Relaxed structures from a DFT study of the gas-phase reaction Ru(chd)(CO)2 + SiH(OSiH3)3 → RuH(Si(OSiH3)3)(chd)(CO)2; second reactant: a molecular model of a hydride, surface modeled: silica, chd: 1,3-cyclohexadiene

They can include metastable forms and fragments. Learned potentials proposed many of the starting structures.

A free molecule (8 C, 18 H, 5 O, 1 Ru and 4 Si atoms, singlet), relaxed in ωB97X-D3(BJ):
36
pbc="F F F"
Ru -0.267 -0.103 -1.13
C 1.396 -1.157 -0.234
H 1.674 -1.029 0.813
C 0.382 -2.094 -0.62
H -0.175 -2.655 0.133
C 0.065 -2.1 -2.011
H -0.812 -2.685 -2.307
C 1.179 -2.026 -3.046
H 1.616 -3.032 -3.167
H 0.746 -1.762 -4.023
C 2.257 -1.008 -2.632
H 2.37 -0.226 -3.398
H 3.243 -1.498 -2.547
C 1.912 -0.357 -1.3
H 2.549 0.481 -1.001
C -0.421 0.756 -2.87
O -0.478 1.285 -3.877
C -2.135 -0.335 -0.834
O -3.252 -0.523 -0.677
H -0.109 1.461 -0.665
Si 1.888 1.356 2.946
H 2.58 0.039 2.991
H 1.005 1.477 4.134
H 2.905 2.436 2.973
O 1.038 1.497 1.549
Si -0.35 0.761 1.069
O -0.555 -0.471 2.155
Si -1.773 -0.765 3.22
H -1.48 -2.067 3.872
H -1.849 0.295 4.256
H -3.076 -0.857 2.512
O -1.618 1.751 1.407
Si -2.425 3.004 0.729
H -2.702 2.728 -0.706
H -3.706 3.173 1.456
H -1.624 4.251 0.831

The reactants' complex (8 C, 18 H, 5 O, 1 Ru and 4 Si atoms, singlet), relaxed in ωB97X-D3(BJ):
36
pbc="F F F"
Ru -0.31 -0.661 -0.865
C 0.033 -2.742 -1.312
H -0.531 -3.566 -0.87
C 1.208 -2.226 -0.717
H 1.537 -2.577 0.266
C 1.789 -1.084 -1.357
H 2.595 -0.585 -0.807
C 1.936 -1.084 -2.875
H 2.824 -1.676 -3.159
H 2.129 -0.055 -3.217
C 0.667 -1.65 -3.54
H 0.897 -2.554 -4.131
H 0.24 -0.919 -4.245
C -0.383 -1.983 -2.486
H -1.361 -2.252 -2.902
C -0.309 0.955 -1.844
O -0.275 1.827 -2.589
C -2.189 -0.774 -0.62
O -3.331 -0.879 -0.567
Si -2.093 2.616 0.79
H -2.619 1.442 1.531
H -2.576 3.861 1.434
H -2.54 2.569 -0.619
O -0.446 2.617 0.863
Si 0.755 1.608 1.262
H 1.877 1.71 0.329
O 1.263 1.948 2.769
Si 0.529 2.575 4.104
H -0.942 2.375 4.004
H 1.045 1.868 5.3
H 0.822 4.025 4.205
O 0.191 0.056 1.278
Si -0.474 -0.976 2.397
H 0.078 -2.329 2.172
H -0.091 -0.496 3.749
H -1.946 -0.982 2.27
